Relaxed surfaces of Al2In2Pd7Pt (Pm)

Miller indices refer to the conventional cell with roughly a = 5.6 Å, b = 4.1 Å, c = 8.0 Å, beta = 90.1°. A slab's termination, or an adsorbate's site, needn't be the most stable one. Unless it was free, the lattice is the bulk crystal's, which may come from another functional.

A (210) slab (8 Al, 8 In, 28 Pd and 4 Pt atoms), relaxed in RPBE with the first 24 atoms held:
48
Lattice="8.226 0 0 -0.0093 10.1369 0 0 0 22.1702" pbc="T T F"
Pd 5.883 3.998 9.532
In 7.374 1.448 9.555
Al 5.033 6.491 9.593
Pt 7.707 6.477 9.613
Pd 6.372 9.01 9.614
Pd 4.688 1.241 9.859
Pd 0.575 3.718 9.942
Pd 2.295 6.079 10.195
Al 0.858 8.613 10.195
Pd 3.568 8.619 10.186
Pd 1.776 0.955 10.277
In 3.261 3.505 10.252
In 7.374 4.901 11.917
Pd 5.883 7.452 11.893
Pd 6.381 2.327 11.976
Al 5.033 9.944 11.955
Pt 7.707 9.93 11.975
Pd 4.688 4.694 12.22
Pd 0.575 7.171 12.303
Pd 3.577 1.935 12.548
Al 0.868 1.929 12.557
Pd 1.776 4.408 12.638
In 3.261 6.959 12.614
Pd 2.295 9.532 12.557
In 7.391 8.119 7.077
Pd 5.884 0.627 7.283
Pd 6.441 5.537 7.289
Al 4.968 3.013 7.406
Pt 7.604 2.998 7.358
Pd 4.685 7.856 7.543
Pd 0.536 0.274 7.585
In 3.21 0.018 7.739
Pd 2.283 2.664 7.778
Pd 3.595 5.189 7.826
Al 0.902 5.098 7.86
Pd 1.769 7.635 7.952
Pd 5.891 0.816 14.243
Pt 7.725 3.226 14.34
Al 5.105 3.324 14.292
Pd 6.392 5.787 14.361
In 7.334 8.419 14.445
Pd 4.653 8.277 14.454
Pd 0.569 0.593 14.63
Al 0.786 5.389 14.744
Pd 3.498 5.408 14.812
Pd 2.313 2.895 14.88
Pd 1.75 7.768 14.86
In 3.262 0.354 15.096

A (210) slab (8 Al, 8 In, 28 Pd and 4 Pt atoms), relaxed in RPBE with the first 24 atoms held:
48
Lattice="8.226 0 0 -0.0093 10.1369 0 0 0 22.1702" pbc="T T F"
In 7.391 8.119 5.827
Pd 5.884 0.627 6.033
Pd 6.441 5.537 6.039
Pt 7.604 2.998 6.108
Al 4.968 3.013 6.156
Pd 0.536 0.274 6.335
Pd 4.685 7.856 6.293
In 3.21 0.018 6.489
Pd 2.283 2.664 6.528
Al 0.902 5.098 6.61
Pd 3.595 5.189 6.576
Pd 1.769 7.635 6.702
In 7.374 1.448 8.305
Pd 5.883 3.998 8.282
Al 5.033 6.491 8.343
Pt 7.707 6.477 8.363
Pd 6.372 9.01 8.364
Pd 4.688 1.241 8.609
Pd 0.575 3.718 8.692
Pd 2.295 6.079 8.945
Al 0.858 8.613 8.945
Pd 3.568 8.619 8.936
Pd 1.776 0.955 9.027
In 3.261 3.505 9.002
Pd 5.922 7.484 10.621
Pd 6.374 2.363 10.678
In 7.405 4.925 10.673
Pt 7.686 9.933 10.715
Al 5.017 9.955 10.781
Pd 4.717 4.8 10.852
Pd 0.522 7.231 11.119
Al 0.846 1.974 11.223
Pd 3.592 1.985 11.32
Pd 1.832 4.413 11.289
In 3.251 7.042 11.27
Pd 2.29 9.606 11.348
Pd 5.904 0.918 13.005
Pt 7.737 3.29 13.04
Al 5.122 3.433 12.969
Pd 6.416 5.871 13.071
Pd 4.646 8.386 13.112
Pd 0.577 0.685 13.346
In 7.331 8.511 13.257
Al 0.835 5.442 13.415
Pd 3.526 5.49 13.463
Pd 2.304 2.992 13.607
Pd 1.767 7.829 13.599
In 3.267 0.448 13.864

A (210) slab (8 Al, 8 In, 28 Pd and 4 Pt atoms), relaxed in RPBE with the first 24 atoms held:
48
Lattice="8.226 0 0 -0.0093 10.1369 0 0 0 22.1702" pbc="T T F"
In 3.262 0.354 5.824
Pd 2.313 2.895 6.04
Pd 3.498 5.408 6.108
Pd 1.75 7.768 6.06
Al 0.786 5.389 6.177
Pd 0.569 0.593 6.29
Pd 4.653 8.277 6.466
In 7.334 8.419 6.475
Pt 7.725 3.226 6.58
Al 5.105 3.324 6.628
Pd 6.392 5.787 6.559
Pd 5.891 0.816 6.677
Pd 1.776 4.408 8.282
In 3.261 6.959 8.306
Al 0.868 1.929 8.363
Pd 3.577 1.935 8.372
Pd 2.295 9.532 8.363
Pd 0.575 7.171 8.617
Pd 4.688 4.694 8.7
Pd 6.381 2.327 8.944
Pt 7.707 9.93 8.946
In 7.374 4.901 9.003
Pd 5.883 7.452 9.027
Al 5.033 9.944 8.965
Pd 1.828 0.92 10.628
In 3.302 3.475 10.694
Pd 2.31 6.034 10.698
Pd 3.546 8.616 10.734
Pd 0.616 3.603 10.829
Al 0.838 8.621 10.775
Pd 4.649 1.18 11.131
In 7.378 1.35 11.268
Pd 5.938 4.016 11.284
Al 5.022 6.452 11.259
Pt 7.735 6.458 11.304
Pd 6.351 8.944 11.342
Al 0.93 4.996 12.962
Pd 1.785 7.552 12.967
Pd 2.305 2.577 13.105
Pd 3.619 5.121 13.063
Pd 0.547 0.163 13.237
In 3.219 10.065 13.249
Pt 7.648 2.919 13.444
Al 5.031 2.967 13.43
Pd 4.695 7.759 13.363
Pd 5.918 0.574 13.626
Pd 6.459 5.448 13.597
In 7.4 8.03 13.854

A (210) slab with O added as an adsorbate (8 Al, 8 In, 1 O, 28 Pd and 4 Pt atoms), relaxed in RPBE with the first 24 atoms held:
49
Lattice="8.226 0 0 -0.0093 10.1369 0 0 0 22.1702" pbc="T T F"
In 7.391 8.119 5.827
Pd 5.884 0.627 6.033
Pd 6.441 5.537 6.039
Pt 7.604 2.998 6.108
Al 4.968 3.013 6.156
Pd 0.536 0.274 6.335
Pd 4.685 7.856 6.293
In 3.21 0.018 6.489
Pd 2.283 2.664 6.528
Al 0.902 5.098 6.61
Pd 3.595 5.189 6.576
Pd 1.769 7.635 6.702
In 7.374 1.448 8.305
Pd 5.883 3.998 8.282
Al 5.033 6.491 8.343
Pt 7.707 6.477 8.363
Pd 6.372 9.01 8.364
Pd 4.688 1.241 8.609
Pd 0.575 3.718 8.692
Pd 2.295 6.079 8.945
Al 0.858 8.613 8.945
Pd 3.568 8.619 8.936
Pd 1.776 0.955 9.027
In 3.261 3.505 9.002
Pd 5.917 7.475 10.603
Pd 6.367 2.363 10.657
In 7.415 4.924 10.671
Pt 7.701 9.932 10.714
Al 5.042 9.955 10.774
Pd 4.71 4.811 10.852
Al 0.868 1.984 11.214
Pd 0.521 7.23 11.159
Pd 3.606 1.982 11.29
In 3.227 7.025 11.323
Pd 2.3 9.604 11.327
Pd 1.817 4.449 11.351
Pd 5.93 0.939 13.005
Pt 7.728 3.245 13.022
Al 5.114 3.439 12.959
Pd 6.439 5.885 13.032
Pd 4.739 8.434 13.037
Pd 0.613 0.692 13.334
In 7.407 8.513 13.269
Pd 3.645 5.466 13.525
Pd 2.365 2.95 13.592
Al 0.703 5.351 13.586
Pd 1.885 8.076 13.672
In 3.298 0.428 13.865
O 1.846 6.114 14.663

A (210) slab with O added as an adsorbate (8 Al, 8 In, 1 O, 28 Pd and 4 Pt atoms), relaxed in RPBE with the first 24 atoms held:
49
Lattice="8.226 0 0 -0.0093 10.1369 0 0 0 22.1702" pbc="T T F"
In 3.262 0.354 5.824
Pd 2.313 2.895 6.04
Pd 3.498 5.408 6.108
Pd 1.75 7.768 6.06
Al 0.786 5.389 6.177
Pd 0.569 0.593 6.29
Pd 4.653 8.277 6.466
In 7.334 8.419 6.475
Pt 7.725 3.226 6.58
Al 5.105 3.324 6.628
Pd 6.392 5.787 6.559
Pd 5.891 0.816 6.677
Pd 1.776 4.408 8.282
In 3.261 6.959 8.306
Al 0.868 1.929 8.363
Pd 3.577 1.935 8.372
Pd 2.295 9.532 8.363
Pd 0.575 7.171 8.617
Pd 4.688 4.694 8.7
Pd 6.381 2.327 8.944
Pt 7.707 9.93 8.946
In 7.374 4.901 9.003
Pd 5.883 7.452 9.027
Al 5.033 9.944 8.965
Pd 1.881 0.954 10.619
In 3.31 3.458 10.733
Pd 2.319 6.036 10.678
Pd 0.62 3.62 10.821
Al 0.87 8.647 10.772
Pd 3.559 8.633 10.751
Pd 4.706 1.156 11.084
In 7.42 1.361 11.283
Pd 5.905 3.982 11.342
Al 5.056 6.459 11.276
Pt 7.759 6.484 11.268
Pd 6.368 8.94 11.322
Al 0.877 5.055 12.944
Pd 3.629 5.17 13.034
Pd 1.842 7.546 12.968
Pd 0.694 0.069 13.119
Pd 2.068 2.752 13.131
In 3.368 0.052 13.335
Pd 4.725 7.81 13.375
Pt 7.555 2.963 13.457
Pd 6.142 0.425 13.617
Pd 6.434 5.503 13.592
Al 5.074 3.067 13.7
In 7.452 8.031 13.86
O 3.873 1.974 14.37

A (210) slab with O added as an adsorbate (8 Al, 8 In, 1 O, 28 Pd and 4 Pt atoms), relaxed in RPBE with the first 24 atoms held:
49
Lattice="8.226 0 0 -0.0093 10.1369 0 0 0 22.1702" pbc="T T F"
In 7.391 8.119 5.827
Pd 5.884 0.627 6.033
Pd 6.441 5.537 6.039
Pt 7.604 2.998 6.108
Al 4.968 3.013 6.156
Pd 0.536 0.274 6.335
Pd 4.685 7.856 6.293
In 3.21 0.018 6.489
Pd 2.283 2.664 6.528
Al 0.902 5.098 6.61
Pd 3.595 5.189 6.576
Pd 1.769 7.635 6.702
In 7.374 1.448 8.305
Pd 5.883 3.998 8.282
Al 5.033 6.491 8.343
Pt 7.707 6.477 8.363
Pd 6.372 9.01 8.364
Pd 4.688 1.241 8.609
Pd 0.575 3.718 8.692
Pd 2.295 6.079 8.945
Al 0.858 8.613 8.945
Pd 3.568 8.619 8.936
Pd 1.776 0.955 9.027
In 3.261 3.505 9.002
Pd 5.947 7.469 10.622
Pd 6.368 2.363 10.662
In 7.413 4.945 10.703
Pt 7.696 9.924 10.721
Pd 4.71 4.799 10.838
Al 5.039 9.948 10.767
Pd 0.55 7.27 11.086
Al 0.858 1.971 11.228
Pd 3.601 1.967 11.293
Pd 1.802 4.447 11.344
In 3.258 7.029 11.302
Pd 2.307 9.607 11.323
Al 5.063 3.38 12.949
Pd 5.931 0.904 12.996
Pt 7.716 3.25 13.015
Pd 6.222 5.742 13.066
Pd 4.732 8.416 13.061
Pd 0.576 0.629 13.337
In 7.393 8.401 13.341
Pd 3.441 5.435 13.49
Pd 2.272 2.922 13.601
Pd 1.943 7.998 13.611
Al 0.852 5.294 13.656
In 3.285 0.412 13.867
O 0.069 6.654 14.436

A (210) slab with CO added as an adsorbate (8 Al, 1 C, 8 In, 1 O, 28 Pd and 4 Pt atoms), relaxed in RPBE with the first 24 atoms held:
50
Lattice="8.226 0 0 -0.0093 10.1369 0 0 0 22.1702" pbc="T T F"
In 3.262 0.354 5.824
Pd 2.313 2.895 6.04
Pd 3.498 5.408 6.108
Pd 1.75 7.768 6.06
Al 0.786 5.389 6.177
Pd 0.569 0.593 6.29
Pd 4.653 8.277 6.466
In 7.334 8.419 6.475
Pt 7.725 3.226 6.58
Al 5.105 3.324 6.628
Pd 6.392 5.787 6.559
Pd 5.891 0.816 6.677
Pd 1.776 4.408 8.282
In 3.261 6.959 8.306
Al 0.868 1.929 8.363
Pd 3.577 1.935 8.372
Pd 2.295 9.532 8.363
Pd 0.575 7.171 8.617
Pd 4.688 4.694 8.7
Pd 6.381 2.327 8.944
Pt 7.707 9.93 8.946
In 7.374 4.901 9.003
Pd 5.883 7.452 9.027
Al 5.033 9.944 8.965
Pd 1.821 0.942 10.618
In 3.302 3.483 10.68
Pd 2.324 6.044 10.693
Pd 3.557 8.624 10.73
Al 0.843 8.631 10.779
Pd 0.603 3.621 10.878
Pd 4.647 1.179 11.12
In 7.375 1.376 11.273
Pd 5.976 3.96 11.307
Al 5.045 6.453 11.263
Pt 7.748 6.457 11.284
Pd 6.376 8.951 11.346
Al 0.971 5.051 12.939
Pd 1.797 7.556 12.971
Pd 0.553 0.08 13.138
Pd 2.335 2.572 13.084
Pd 3.621 5.15 13.058
In 3.219 10.066 13.251
Al 4.93 2.943 13.373
Pd 4.693 7.784 13.359
Pd 5.893 0.571 13.606
Pt 7.652 2.99 13.574
Pd 6.41 5.5 13.557
In 7.396 8.017 13.87
C 8.002 2.619 15.379
O 8.214 2.422 16.502

A (210) slab with CO added as an adsorbate (8 Al, 1 C, 8 In, 1 O, 28 Pd and 4 Pt atoms), relaxed in RPBE with the first 24 atoms held:
50
Lattice="8.226 0 0 -0.0093 10.1369 0 0 0 22.1702" pbc="T T F"
In 3.262 0.354 5.824
Pd 2.313 2.895 6.04
Pd 3.498 5.408 6.108
Pd 1.75 7.768 6.06
Al 0.786 5.389 6.177
Pd 0.569 0.593 6.29
Pd 4.653 8.277 6.466
In 7.334 8.419 6.475
Pt 7.725 3.226 6.58
Al 5.105 3.324 6.628
Pd 6.392 5.787 6.559
Pd 5.891 0.816 6.677
Pd 1.776 4.408 8.282
In 3.261 6.959 8.306
Al 0.868 1.929 8.363
Pd 3.577 1.935 8.372
Pd 2.295 9.532 8.363
Pd 0.575 7.171 8.617
Pd 4.688 4.694 8.7
Pd 6.381 2.327 8.944
Pt 7.707 9.93 8.946
In 7.374 4.901 9.003
Pd 5.883 7.452 9.027
Al 5.033 9.944 8.965
Pd 1.805 0.914 10.663
In 3.29 3.494 10.685
Pd 2.301 6.063 10.715
Al 0.865 8.599 10.706
Pd 3.558 8.635 10.727
Pd 0.601 3.609 10.845
Pd 4.656 1.205 11.107
In 7.398 1.345 11.305
Pd 5.956 3.99 11.296
Al 5.02 6.465 11.26
Pt 7.719 6.48 11.283
Pd 6.354 8.968 11.331
Al 0.933 5.066 12.938
Pd 1.723 7.67 12.948
Pd 2.327 2.66 13.112
Pd 3.6 5.211 13.077
In 3.166 10.104 13.202
Pd 4.681 7.818 13.346
Al 4.926 3.017 13.404
Pd 0.501 0.343 13.538
Pt 7.592 2.986 13.539
Pd 5.83 0.601 13.616
Pd 6.43 5.5 13.562
In 7.367 8.093 13.855
C 8.215 1.809 15.004
O 0.159 1.711 16.165

A (210) slab with CO added as an adsorbate (8 Al, 1 C, 8 In, 1 O, 28 Pd and 4 Pt atoms), relaxed in RPBE with the first 24 atoms held:
50
Lattice="8.226 0 0 -0.0093 10.1369 0 0 0 22.1702" pbc="T T F"
In 3.262 0.354 5.824
Pd 2.313 2.895 6.04
Pd 3.498 5.408 6.108
Pd 1.75 7.768 6.06
Al 0.786 5.389 6.177
Pd 0.569 0.593 6.29
Pd 4.653 8.277 6.466
In 7.334 8.419 6.475
Pt 7.725 3.226 6.58
Al 5.105 3.324 6.628
Pd 6.392 5.787 6.559
Pd 5.891 0.816 6.677
Pd 1.776 4.408 8.282
In 3.261 6.959 8.306
Al 0.868 1.929 8.363
Pd 3.577 1.935 8.372
Pd 2.295 9.532 8.363
Pd 0.575 7.171 8.617
Pd 4.688 4.694 8.7
Pd 6.381 2.327 8.944
Pt 7.707 9.93 8.946
In 7.374 4.901 9.003
Pd 5.883 7.452 9.027
Al 5.033 9.944 8.965
Pd 1.818 0.909 10.637
In 3.299 3.468 10.684
Pd 2.328 6.019 10.727
Pd 3.54 8.612 10.748
Pd 0.61 3.597 10.817
Al 0.834 8.61 10.751
Pd 4.652 1.183 11.123
Al 5.005 6.457 11.243
In 7.381 1.342 11.275
Pd 5.93 4.037 11.28
Pt 7.723 6.453 11.334
Pd 6.324 8.94 11.329
Al 0.901 5.002 12.949
Pd 1.755 7.624 12.94
Pd 2.304 2.625 13.092
Pd 3.561 5.184 13.204
In 3.207 10.101 13.246
Pd 0.545 0.282 13.313
Al 4.996 2.945 13.391
Pt 7.606 2.964 13.429
Pd 4.685 7.771 13.423
Pd 5.915 0.571 13.625
Pd 6.321 5.491 13.675
In 7.427 8.111 13.808
C 4.625 6.166 14.811
O 4.435 6.139 15.978

A (013) slab (8 Al, 8 In, 28 Pd and 4 Pt atoms), relaxed in RPBE with the first 24 atoms held:
48
Lattice="5.7226 0 0 0.0133 15.0063 0 0 0 21.6599" pbc="T T F"
Pd 1.695 0.468 9.463
Pd 4.035 7.973 9.465
In 3.156 3.034 9.562
Pd 2.196 5.567 9.61
In 2.577 10.538 9.563
Pd 3.533 13.069 9.608
Pt 0.365 3.219 9.845
Pd 5.359 10.709 9.823
Pd 4.657 0.739 9.876
Al 5.365 5.724 9.851
Pd 1.075 8.26 9.903
Al 0.35 13.261 9.901
Pd 4.035 4.474 11.759
Pd 1.708 11.976 11.757
Pd 2.196 2.068 11.903
In 2.577 7.039 11.856
Pd 3.533 9.57 11.902
In 3.17 14.541 11.855
Al 5.365 2.225 12.144
Pd 5.359 7.21 12.117
Pt 0.379 14.727 12.138
Pd 1.075 4.761 12.197
Al 0.35 9.762 12.195
Pd 4.67 12.246 12.169
In 3.179 6.457 7.083
In 2.564 13.946 7.123
Pd 3.448 1.537 7.303
Pd 1.694 3.919 7.337
Pd 2.251 9.027 7.307
Pd 4.024 11.363 7.337
Pd 4.649 4.213 7.589
Pt 0.307 6.737 7.612
Pd 1.07 11.701 7.606
Pd 5.43 14.237 7.589
Al 0.244 1.794 7.723
Al 5.462 9.244 7.689
Pd 4.017 0.969 14.048
Pd 1.768 8.487 14.068
Pd 3.503 6.056 14.222
Pd 2.285 13.528 14.221
Pd 5.336 3.683 14.311
Al 0.433 6.23 14.263
Pt 0.446 11.178 14.312
Al 5.337 13.654 14.266
Pd 1.085 1.142 14.367
In 2.541 3.477 14.357
Pd 4.722 8.657 14.364
In 3.258 10.979 14.417

A (013) slab (8 Al, 8 In, 28 Pd and 4 Pt atoms), relaxed in RPBE with the first 24 atoms held:
48
Lattice="5.7226 0 0 0.0133 15.0063 0 0 0 21.6599" pbc="T T F"
Pd 1.085 1.142 6.043
Pd 4.722 8.657 6.045
In 3.258 10.979 5.993
In 2.541 3.477 6.053
Pd 5.336 3.683 6.099
Al 0.433 6.23 6.147
Pt 0.446 11.178 6.098
Al 5.337 13.654 6.144
Pd 3.503 6.056 6.188
Pd 2.285 13.528 6.189
Pd 1.768 8.487 6.342
Pd 4.017 0.969 6.361
Pd 1.075 4.761 8.213
Al 0.35 9.762 8.215
Pd 4.67 12.246 8.24
Al 5.365 2.225 8.266
Pd 5.359 7.21 8.293
Pt 0.379 14.727 8.272
Pd 2.196 2.068 8.507
Pd 3.533 9.57 8.508
In 2.577 7.039 8.554
In 3.17 14.541 8.555
Pd 4.035 4.474 8.651
Pd 1.708 11.976 8.653
Pd 4.669 0.724 10.53
Pt 0.373 3.237 10.502
Pd 1.065 8.251 10.493
Pd 5.357 10.719 10.522
Al 0.375 13.255 10.511
Al 5.347 5.719 10.558
In 3.167 3.018 10.838
Pd 2.216 5.585 10.815
In 2.564 10.525 10.824
Pd 3.54 13.081 10.828
Pd 1.727 0.427 10.981
Pd 4 7.932 10.951
Al 0.247 1.805 12.646
Al 5.461 9.245 12.678
Pd 4.657 4.216 12.789
Pt 0.305 6.738 12.792
Pd 1.067 11.705 12.766
Pd 5.441 14.241 12.827
Pd 1.699 3.904 13.048
Pd 4.025 11.34 13.046
Pd 3.467 1.532 13.104
Pd 2.243 9.022 13.088
In 3.176 6.448 13.348
In 2.577 13.932 13.317

A (013) slab with O added as an adsorbate (8 Al, 8 In, 1 O, 28 Pd and 4 Pt atoms), relaxed in RPBE with the first 24 atoms held:
49
Lattice="5.7226 0 0 0.0133 15.0063 0 0 0 21.6599" pbc="T T F"
In 3.179 6.457 5.833
In 2.564 13.946 5.873
Pd 3.448 1.537 6.053
Pd 1.694 3.919 6.087
Pd 2.251 9.027 6.057
Pd 4.024 11.363 6.087
Pd 4.649 4.213 6.339
Pd 5.43 14.237 6.339
Pt 0.307 6.737 6.362
Al 5.462 9.244 6.439
Pd 1.07 11.701 6.356
Al 0.244 1.794 6.473
Pd 1.695 0.468 8.213
Pd 4.035 7.973 8.215
In 3.156 3.034 8.312
In 2.577 10.538 8.313
Pd 2.196 5.567 8.36
Pd 3.533 13.069 8.358
Pd 4.657 0.739 8.626
Pt 0.365 3.219 8.595
Al 5.365 5.724 8.601
Pd 5.359 10.709 8.573
Pd 1.075 8.26 8.653
Al 0.35 13.261 8.651
Pd 4.04 4.484 10.527
Pd 1.734 12.025 10.484
In 2.56 7.055 10.609
In 3.12 14.534 10.616
Pd 2.199 2.114 10.651
Pd 5.291 7.179 10.741
Pd 3.505 9.628 10.705
Al 5.349 2.216 10.887
Pd 1.129 4.75 10.931
Al 0.395 9.655 10.852
Pd 4.638 12.195 10.862
Pt 0.315 14.699 10.885
Pd 3.944 1.094 12.723
Pd 1.833 8.457 12.844
Pt 0.606 11.054 12.883
Pd 3.502 6.066 12.957
Al 0.427 6.282 12.952
Al 5.247 13.528 13.037
Pd 2.009 13.7 13.006
Pd 0.99 1.284 13.055
Pd 5.315 3.774 13.053
Pd 4.771 8.623 13.057
In 2.507 3.533 13.151
In 3.359 11.016 13.255
O 3.88 13.028 14.046

A (013) slab with O added as an adsorbate (8 Al, 8 In, 1 O, 28 Pd and 4 Pt atoms), relaxed in RPBE with the first 24 atoms held:
49
Lattice="5.7226 0 0 0.0133 15.0063 0 0 0 21.6599" pbc="T T F"
In 3.179 6.457 5.833
In 2.564 13.946 5.873
Pd 3.448 1.537 6.053
Pd 1.694 3.919 6.087
Pd 2.251 9.027 6.057
Pd 4.024 11.363 6.087
Pd 4.649 4.213 6.339
Pd 5.43 14.237 6.339
Pt 0.307 6.737 6.362
Al 5.462 9.244 6.439
Pd 1.07 11.701 6.356
Al 0.244 1.794 6.473
Pd 1.695 0.468 8.213
Pd 4.035 7.973 8.215
In 3.156 3.034 8.312
In 2.577 10.538 8.313
Pd 2.196 5.567 8.36
Pd 3.533 13.069 8.358
Pd 4.657 0.739 8.626
Pt 0.365 3.219 8.595
Al 5.365 5.724 8.601
Pd 5.359 10.709 8.573
Pd 1.075 8.26 8.653
Al 0.35 13.261 8.651
Pd 4.049 4.493 10.518
Pd 1.698 11.999 10.518
In 2.558 7.056 10.607
In 3.153 14.55 10.618
Pd 2.228 2.126 10.664
Pd 5.293 7.19 10.744
Pd 3.512 9.608 10.679
Pt 0.38 14.696 10.821
Al 5.341 2.198 10.894
Pd 1.135 4.757 10.924
Al 0.398 9.673 10.875
Pd 4.607 12.218 10.896
Pd 3.928 1.082 12.772
Pd 1.801 8.465 12.834
Pd 3.49 6.061 12.95
Al 0.409 6.255 12.946
Pd 1.016 1.229 13.033
Pd 5.332 3.751 13.04
Pt 0.479 11.076 12.975
Al 5.468 13.538 13.018
Pd 2.259 13.551 13.028
In 2.523 3.515 13.141
Pd 4.751 8.609 13.061
In 3.279 10.966 13.169
O 4.181 14.21 13.995

A (013) slab with O added as an adsorbate (8 Al, 8 In, 1 O, 28 Pd and 4 Pt atoms), relaxed in RPBE with the first 24 atoms held:
49
Lattice="5.7226 0 0 0.0133 15.0063 0 0 0 21.6599" pbc="T T F"
Pd 1.085 1.142 6.043
Pd 4.722 8.657 6.045
In 3.258 10.979 5.993
In 2.541 3.477 6.053
Pd 5.336 3.683 6.099
Al 0.433 6.23 6.147
Pt 0.446 11.178 6.098
Al 5.337 13.654 6.144
Pd 3.503 6.056 6.188
Pd 2.285 13.528 6.189
Pd 1.768 8.487 6.342
Pd 4.017 0.969 6.361
Pd 1.075 4.761 8.213
Al 0.35 9.762 8.215
Pd 4.67 12.246 8.24
Al 5.365 2.225 8.266
Pd 5.359 7.21 8.293
Pt 0.379 14.727 8.272
Pd 2.196 2.068 8.507
Pd 3.533 9.57 8.508
In 2.577 7.039 8.554
In 3.17 14.541 8.555
Pd 4.035 4.474 8.651
Pd 1.708 11.976 8.653
Pd 4.642 0.742 10.55
Pt 0.358 3.207 10.535
Al 5.364 5.705 10.547
Pd 1.07 8.265 10.484
Pd 5.342 10.724 10.519
Al 0.345 13.249 10.486
Pd 2.222 5.613 10.808
In 2.552 10.527 10.821
Pd 3.498 13.073 10.808
Pd 1.691 0.406 10.943
In 3.12 3.024 10.863
Pd 4.016 7.953 10.948
Al 0.25 1.738 12.748
Pd 4.614 4.276 12.733
Al 5.446 9.279 12.68
Pt 0.292 6.768 12.777
Pd 1.039 11.688 12.774
Pd 5.372 14.165 12.78
Pd 3.468 1.513 13.133
Pd 1.653 4.212 13.127
Pd 2.229 9.054 13.092
Pd 3.993 11.362 13.05
In 3.202 6.534 13.349
In 2.518 13.932 13.287
O 1.507 2.198 13.91

A (013) slab (8 Al, 8 In, 28 Pd and 4 Pt atoms), relaxed in RPBE with the first 24 atoms held:
48
Lattice="5.7226 0 0 0.0133 15.0063 0 0 0 21.6599" pbc="T T F"
In 3.179 6.457 5.833
In 2.564 13.946 5.873
Pd 3.448 1.537 6.053
Pd 1.694 3.919 6.087
Pd 2.251 9.027 6.057
Pd 4.024 11.363 6.087
Pd 4.649 4.213 6.339
Pd 5.43 14.237 6.339
Pt 0.307 6.737 6.362
Al 5.462 9.244 6.439
Pd 1.07 11.701 6.356
Al 0.244 1.794 6.473
Pd 1.695 0.468 8.213
Pd 4.035 7.973 8.215
In 3.156 3.034 8.312
In 2.577 10.538 8.313
Pd 2.196 5.567 8.36
Pd 3.533 13.069 8.358
Pd 4.657 0.739 8.626
Pt 0.365 3.219 8.595
Al 5.365 5.724 8.601
Pd 5.359 10.709 8.573
Pd 1.075 8.26 8.653
Al 0.35 13.261 8.651
Pd 4.07 4.464 10.534
Pd 1.681 11.972 10.504
In 2.558 7.048 10.609
In 3.179 14.548 10.602
Pd 2.235 2.099 10.685
Pd 5.3 7.185 10.742
Pd 3.503 9.599 10.684
Pt 0.422 14.716 10.779
Al 5.364 2.188 10.89
Al 0.37 9.697 10.91
Pd 4.582 12.223 10.913
Pd 1.158 4.733 10.952
Pd 4.028 0.93 12.805
Pd 1.755 8.458 12.828
Pd 3.473 6.011 12.945
Al 0.375 6.213 12.932
Pd 2.297 13.484 12.938
Al 5.394 13.637 12.937
Pd 5.354 3.653 13.045
Pt 0.429 11.141 13.015
Pd 1.086 1.083 13.08
Pd 4.717 8.593 13.064
In 2.55 3.429 13.158
In 3.247 10.935 13.198

A (013) slab with CO added as an adsorbate (8 Al, 1 C, 8 In, 1 O, 28 Pd and 4 Pt atoms), relaxed in RPBE with the first 24 atoms held:
50
Lattice="5.7226 0 0 0.0133 15.0063 0 0 0 21.6599" pbc="T T F"
Pd 1.085 1.142 6.043
Pd 4.722 8.657 6.045
In 3.258 10.979 5.993
In 2.541 3.477 6.053
Pd 5.336 3.683 6.099
Al 0.433 6.23 6.147
Pt 0.446 11.178 6.098
Al 5.337 13.654 6.144
Pd 3.503 6.056 6.188
Pd 2.285 13.528 6.189
Pd 1.768 8.487 6.342
Pd 4.017 0.969 6.361
Pd 1.075 4.761 8.213
Al 0.35 9.762 8.215
Pd 4.67 12.246 8.24
Al 5.365 2.225 8.266
Pd 5.359 7.21 8.293
Pt 0.379 14.727 8.272
Pd 2.196 2.068 8.507
Pd 3.533 9.57 8.508
In 2.577 7.039 8.554
In 3.17 14.541 8.555
Pd 4.035 4.474 8.651
Pd 1.708 11.976 8.653
Pd 4.679 0.721 10.534
Pt 0.368 3.243 10.549
Al 5.355 5.703 10.511
Pd 1.058 8.239 10.494
Pd 5.344 10.701 10.526
Al 0.367 13.227 10.495
In 3.198 3.018 10.836
Pd 2.197 5.549 10.803
In 2.551 10.511 10.822
Pd 3.542 13.056 10.82
Pd 3.995 7.893 10.932
Pd 1.751 0.38 10.962
Al 0.302 1.708 12.618
Al 5.455 9.172 12.665
Pt 0.29 6.619 12.758
Pd 1.044 11.62 12.796
Pd 5.425 14.176 12.806
Pd 4.006 11.272 13.047
Pd 3.449 1.462 13.132
Pd 4.7 4.011 13.065
Pd 2.233 8.957 13.067
Pd 1.816 3.839 13.181
In 3.225 6.42 13.275
In 2.557 13.84 13.328
C 3.329 3.092 14.48
O 3.353 3.124 15.664

A (013) slab with CO added as an adsorbate (8 Al, 1 C, 8 In, 1 O, 28 Pd and 4 Pt atoms), relaxed in RPBE with the first 24 atoms held:
50
Lattice="5.7226 0 0 0.0133 15.0063 0 0 0 21.6599" pbc="T T F"
Pd 1.085 1.142 6.043
Pd 4.722 8.657 6.045
In 3.258 10.979 5.993
In 2.541 3.477 6.053
Pd 5.336 3.683 6.099
Al 0.433 6.23 6.147
Pt 0.446 11.178 6.098
Al 5.337 13.654 6.144
Pd 3.503 6.056 6.188
Pd 2.285 13.528 6.189
Pd 1.768 8.487 6.342
Pd 4.017 0.969 6.361
Pd 1.075 4.761 8.213
Al 0.35 9.762 8.215
Pd 4.67 12.246 8.24
Al 5.365 2.225 8.266
Pd 5.359 7.21 8.293
Pt 0.379 14.727 8.272
Pd 2.196 2.068 8.507
Pd 3.533 9.57 8.508
In 2.577 7.039 8.554
In 3.17 14.541 8.555
Pd 4.035 4.474 8.651
Pd 1.708 11.976 8.653
Pd 4.662 0.744 10.539
Pt 0.406 3.232 10.51
Pd 1.071 8.27 10.473
Pd 5.345 10.726 10.522
Al 0.363 13.254 10.508
Al 5.359 5.707 10.553
In 3.188 3.027 10.834
Pd 2.205 5.566 10.842
In 2.563 10.533 10.822
Pd 3.53 13.087 10.835
Pd 4.009 7.918 10.94
Pd 1.735 0.415 10.964
Al 0.253 1.785 12.613
Al 5.467 9.248 12.666
Pd 4.752 4.219 12.785
Pt 0.331 6.752 12.778
Pd 1.054 11.712 12.758
Pd 5.418 14.251 12.822
Pd 4.018 11.336 13.048
Pd 2.249 9.025 13.074
Pd 3.47 1.526 13.179
Pd 1.824 3.815 13.23
In 3.214 6.468 13.318
In 2.568 13.917 13.347
C 2.837 2.779 14.682
O 2.907 2.873 15.849
